Relaxed structures from a DFT study of Mn on Al's site in InAl7N8 (Cm)

They can include metastable forms and reference structures, such as a clean host or a free molecule. Learned potentials proposed many of the starting structures, and made any amorphous part.

A periodic cell (Al27In4MnN32, charge +2, net moment 2 μB), relaxed in DD-RSH-CAM:
64
Lattice="-5.0701 6.3149 5.4776 5.0701 6.3149 -5.4776 -5.1002 6.3149 -5.4806" pbc="T T T"
Al -0.039 11.035 -8.206
Al -2.598 9.464 -7.377
N -0.727 9.469 -7.437
Al -2.524 12.623 -7.3
N -0.599 12.63 -7.293
Al -2.626 15.794 -7.303
N -2.981 6.312 -5.466
N -3.177 9.496 -5.461
In 0.005 9.505 -5.504
N 2.1 9.469 -5.46
In -5.089 12.63 -5.474
N -2.983 12.623 -5.472
N -3.164 15.799 -5.451
N 1.901 6.317 -5.443
Al -0.034 12.64 -5.437
Al -5.117 15.787 -5.428
N -0.713 7.785 -4.47
Mn -2.576 7.901 -4.526
Al 2.522 7.891 -4.516
N -5.762 7.991 -4.47
N -5.76 10.944 -4.469
Al -2.511 11.113 -4.477
N -0.651 11.16 -4.461
Al -2.544 14.207 -4.521
N -5.75 14.316 -4.471
N -5.756 17.26 -4.468
N -3.19 4.709 -2.705
N 1.895 4.749 -2.707
Al -0.017 4.751 -2.723
Al -5.181 7.905 -2.723
N -3.192 7.909 -2.698
Al -0.024 7.88 -2.669
N 1.88 7.876 -2.714
Al -5.106 11.025 -2.73
N -3.185 11.043 -2.708
Al -0.006 11.08 -2.717
Al -5.097 14.227 -2.734
N -3.188 14.225 -2.717
N -0.715 6.31 -1.953
N -5.802 9.471 -1.957
N -0.717 12.632 -1.953
Al -7.564 12.645 -1.885
Al -2.513 3.141 -1.825
N -0.589 3.158 -1.811
Al -2.584 6.255 -1.799
Al -2.469 9.539 -1.797
N -0.576 9.483 -1.811
N -5.668 12.627 -1.822
Al -2.614 12.647 -1.823
Al -0.119 3.155 0.034
N -3.151 6.317 0.021
In -5.076 9.462 -0.005
N -2.969 9.472 0
Al -5.103 12.585 0.006
In -0.035 12.624 -0.006
Al -2.524 7.896 0.94
Al -2.538 4.739 0.965
N -5.741 7.786 1.012
Al -7.597 11.008 0.997
Al -2.54 11.047 0.959
N -5.737 11.156 1.01
N -3.168 4.765 2.779
Al -5.096 7.877 2.751
N -3.173 7.877 2.754

A periodic cell (Al27In4MnN32, charge +1, net moment 3 μB), relaxed in DD-RSH-CAM:
64
Lattice="-5.0701 6.3149 5.4776 5.0701 6.3149 -5.4776 -5.1002 6.3149 -5.4806" pbc="T T T"
Al -0.034 11.042 -8.206
Al -2.603 9.462 -7.364
N -0.726 9.47 -7.443
Al -2.523 12.627 -7.298
N -0.602 12.629 -7.288
Al -2.633 15.792 -7.307
N -3.185 9.512 -5.48
In -0.003 9.489 -5.499
N 2.102 9.463 -5.469
In -5.095 12.629 -5.48
N -2.988 12.623 -5.468
N -3.17 15.787 -5.451
N 1.909 6.321 -5.446
Al -0.036 12.633 -5.435
Al -5.123 15.791 -5.433
N -0.686 7.769 -4.48
Mn -2.586 7.865 -4.504
Al 2.536 7.889 -4.514
N -5.743 7.992 -4.457
N -5.759 10.941 -4.47
Al -2.526 11.094 -4.48
N -0.662 11.153 -4.462
Al -2.546 14.207 -4.521
N -5.754 14.318 -4.473
N -5.749 17.269 -4.469
N -3.187 4.731 -2.716
Al -0.021 4.757 -2.722
N 1.897 4.754 -2.704
Al -5.125 7.92 -2.696
Al -0.035 7.88 -2.683
N 1.876 7.875 -2.714
Al -5.106 11.025 -2.729
N -3.189 11.04 -2.702
Al -0.018 11.07 -2.718
Al -5.097 14.227 -2.738
N -3.186 14.229 -2.716
N -3.205 7.946 -2.62
N -0.724 6.314 -1.953
N -5.818 9.479 -1.952
N -0.715 12.632 -1.954
Al -7.573 12.623 -1.883
Al -2.511 3.157 -1.832
N -0.588 3.157 -1.815
Al -2.609 6.311 -1.8
Al -2.502 9.498 -1.786
N -0.585 9.479 -1.806
N -5.66 12.629 -1.835
Al -2.61 12.64 -1.824
N -8.024 12.601 -0.058
Al -0.098 3.154 0.036
N -3.154 6.31 0.038
In -5.071 9.463 -0.007
N -2.967 9.488 0.033
Al -5.107 12.59 0.003
Al -2.531 7.9 0.947
Al -2.54 4.731 0.957
N -5.741 7.784 1.011
Al -7.6 11.026 0.963
Al -2.534 11.058 0.963
N -5.733 11.153 1.01
Al -5.092 7.875 2.749
N -3.178 4.75 2.756
N -3.173 7.875 2.753
In -5.065 6.313 5.467

A periodic cell (Al27In4MnN32, net moment 4 μB), relaxed in DD-RSH-CAM:
64
Lattice="-5.0701 6.3149 5.4776 5.0701 6.3149 -5.4776 -5.1002 6.3149 -5.4806" pbc="T T T"
Al -0.037 11.039 -8.199
N -0.74 9.473 -7.439
Al -2.639 9.496 -7.318
Al -2.525 12.633 -7.301
N -0.605 12.63 -7.287
Al -2.633 15.791 -7.303
N 1.928 6.316 -5.457
In -0.022 9.466 -5.487
N 2.09 9.466 -5.474
N -3.222 9.577 -5.512
In -5.091 12.626 -5.474
N -2.985 12.65 -5.472
Al -0.04 12.623 -5.433
Al -5.121 15.789 -5.434
N -3.17 15.779 -5.448
N -0.643 7.735 -4.462
Mn -2.557 7.869 -4.521
Al 2.54 7.896 -4.522
N -5.74 8.009 -4.464
N -5.776 10.945 -4.463
Al -2.565 11.069 -4.531
N -0.681 11.15 -4.465
Al -2.549 14.208 -4.522
N -5.759 14.32 -4.468
N -5.743 17.268 -4.469
N -3.188 4.729 -2.714
Al -0.022 4.755 -2.723
N 1.893 4.774 -2.729
Al -5.113 7.921 -2.702
Al -0.023 7.865 -2.699
N 1.891 7.879 -2.714
Al -5.108 11.027 -2.73
N -3.19 11.038 -2.712
Al -0.027 11.067 -2.723
Al -5.106 14.231 -2.729
N -3.191 14.229 -2.716
N -3.209 7.929 -2.59
N -5.817 9.48 -1.952
N -0.714 12.631 -1.955
N -0.724 6.308 -1.947
Al -7.577 12.619 -1.868
Al -2.513 3.159 -1.829
N -0.599 3.158 -1.822
Al -2.614 6.318 -1.796
Al -2.505 9.486 -1.798
N -0.582 9.471 -1.809
N -5.659 12.628 -1.827
Al -2.606 12.634 -1.832
N -8.014 12.561 -0.054
Al -0.03 3.18 0.028
In -5.064 9.457 -0.008
N -2.959 9.489 0.031
In -10.142 12.636 -0.012
Al -5.09 12.594 0.021
N -3.159 6.307 0.052
Al -2.548 4.725 0.958
N -5.742 7.779 1.013
Al -2.537 7.901 0.959
Al -7.604 11.025 0.956
N -5.732 11.145 1.009
Al -2.525 11.061 0.959
N -3.185 4.745 2.757
Al -5.093 7.878 2.753
N -3.174 7.881 2.767

A periodic cell (Al27In4MnN32, charge -1, net moment 5 μB), relaxed in DD-RSH-CAM:
64
Lattice="-5.0701 6.3149 5.4776 5.0701 6.3149 -5.4776 -5.1002 6.3149 -5.4806" pbc="T T T"
Al -0.039 11.034 -8.201
N -0.741 9.473 -7.444
Al -2.642 9.503 -7.316
Al -2.52 12.628 -7.292
N -0.612 12.614 -7.28
Al -2.633 15.792 -7.294
In -0.005 9.474 -5.489
N 2.116 9.474 -5.488
N -3.245 9.643 -5.548
In -5.089 12.627 -5.479
N -2.985 12.661 -5.465
Al -0.008 6.304 -5.444
Al -0.037 12.624 -5.432
Al -5.122 15.786 -5.434
N -3.173 15.759 -5.442
N -0.486 7.764 -4.466
Mn -2.57 7.911 -4.511
Al 2.521 7.897 -4.522
N -5.753 8.012 -4.463
N -5.774 10.951 -4.46
Al -2.568 11.07 -4.541
N -0.684 11.159 -4.467
Al -2.549 14.209 -4.518
N -5.763 14.315 -4.467
N -5.749 17.258 -4.465
N -3.192 4.725 -2.712
Al -0.026 4.762 -2.732
N 1.889 4.78 -2.736
Al -5.121 7.916 -2.695
Al 0.01 7.871 -2.721
N 1.927 7.875 -2.689
Al -5.109 11.031 -2.727
N -3.191 11.029 -2.714
Al -0.03 11.063 -2.726
Al -5.115 14.224 -2.725
N -3.196 14.227 -2.712
N -3.263 7.918 -2.511
N -0.721 6.317 -1.951
N -0.722 12.63 -1.967
N -5.823 9.489 -1.948
Al -2.507 3.162 -1.835
N -0.598 3.158 -1.835
Al -2.62 6.325 -1.798
Al -2.513 9.464 -1.794
N -0.584 9.468 -1.807
Al -7.596 12.601 -1.848
N -5.666 12.626 -1.824
Al -2.605 12.626 -1.837
N -8.077 12.477 -0.087
Al -0.03 3.183 0.027
In -5.062 9.469 -0.009
N -2.959 9.489 0.043
In -10.149 12.632 -0.013
N -3.115 12.615 0.009
N -3.156 6.299 0.06
Al -7.62 11.032 0.941
Al -2.543 4.72 0.954
N -5.739 7.785 1.009
Al -2.541 7.897 0.963
Al -2.52 11.061 0.96
N -5.738 11.153 1.005
N -3.19 4.728 2.738
Al -5.092 7.875 2.752
N -3.176 7.879 2.769

A periodic cell (Al27In4MnN32, charge -2, net moment 4 μB), relaxed in DD-RSH-CAM:
64
Lattice="-5.0701 6.3149 5.4776 5.0701 6.3149 -5.4776 -5.1002 6.3149 -5.4806" pbc="T T T"
Al -0.042 11.033 -8.192
N -0.749 9.473 -7.432
Al -2.66 9.498 -7.34
Al -2.53 12.611 -7.274
N -0.632 12.605 -7.283
Al -2.643 15.792 -7.276
N -3.315 9.648 -5.62
In -5.065 6.338 -5.48
Al -0.006 6.287 -5.456
In -0.046 9.471 -5.454
N 2.091 9.474 -5.481
In -5.063 12.608 -5.47
N -2.966 12.614 -5.437
Al -0.027 12.644 -5.447
Al -5.107 15.785 -5.419
N -3.16 15.758 -5.418
N -0.429 7.728 -4.465
Al 2.498 7.888 -4.516
N -5.778 8.012 -4.465
Al -2.528 10.943 -4.479
N -5.795 10.951 -4.461
N -0.63 11.203 -4.472
Al -2.538 14.188 -4.521
N -5.746 14.305 -4.463
N -5.735 17.265 -4.459
Mn -2.531 8.044 -4.44
N 1.89 4.777 -2.765
N -3.195 4.718 -2.711
Al -0.026 4.76 -2.739
Al -5.151 7.909 -2.696
Al 0.009 7.875 -2.712
N 1.929 7.87 -2.671
Al -5.132 11.043 -2.725
N -3.247 11.089 -2.682
Al -0.019 11.065 -2.723
Al -5.119 14.225 -2.715
N -3.199 14.233 -2.713
N -3.32 7.866 -2.484
N -0.721 12.636 -1.961
N -0.628 3.158 -1.853
N -0.719 6.311 -1.94
N -5.838 9.492 -1.948
Al -2.473 9.457 -1.946
Al -2.527 3.16 -1.83
Al -2.623 6.314 -1.794
N -0.521 9.476 -1.774
Al -7.606 12.62 -1.823
N -5.687 12.637 -1.824
Al -2.611 12.636 -1.83
N -8.068 12.513 -0.059
Al -0.067 3.181 0.01
In -5.023 9.47 -0.035
N -2.923 9.487 -0.017
N -3.11 12.611 0.009
N -3.148 6.301 0.058
Al -2.523 7.904 0.932
Al -7.611 11.048 0.939
Al -2.505 11.05 0.929
Al -2.557 4.724 0.959
N -5.726 7.802 0.997
N -5.727 11.136 0.995
Al -5.097 7.878 2.743
N -3.181 7.877 2.738
N -3.18 4.739 2.752
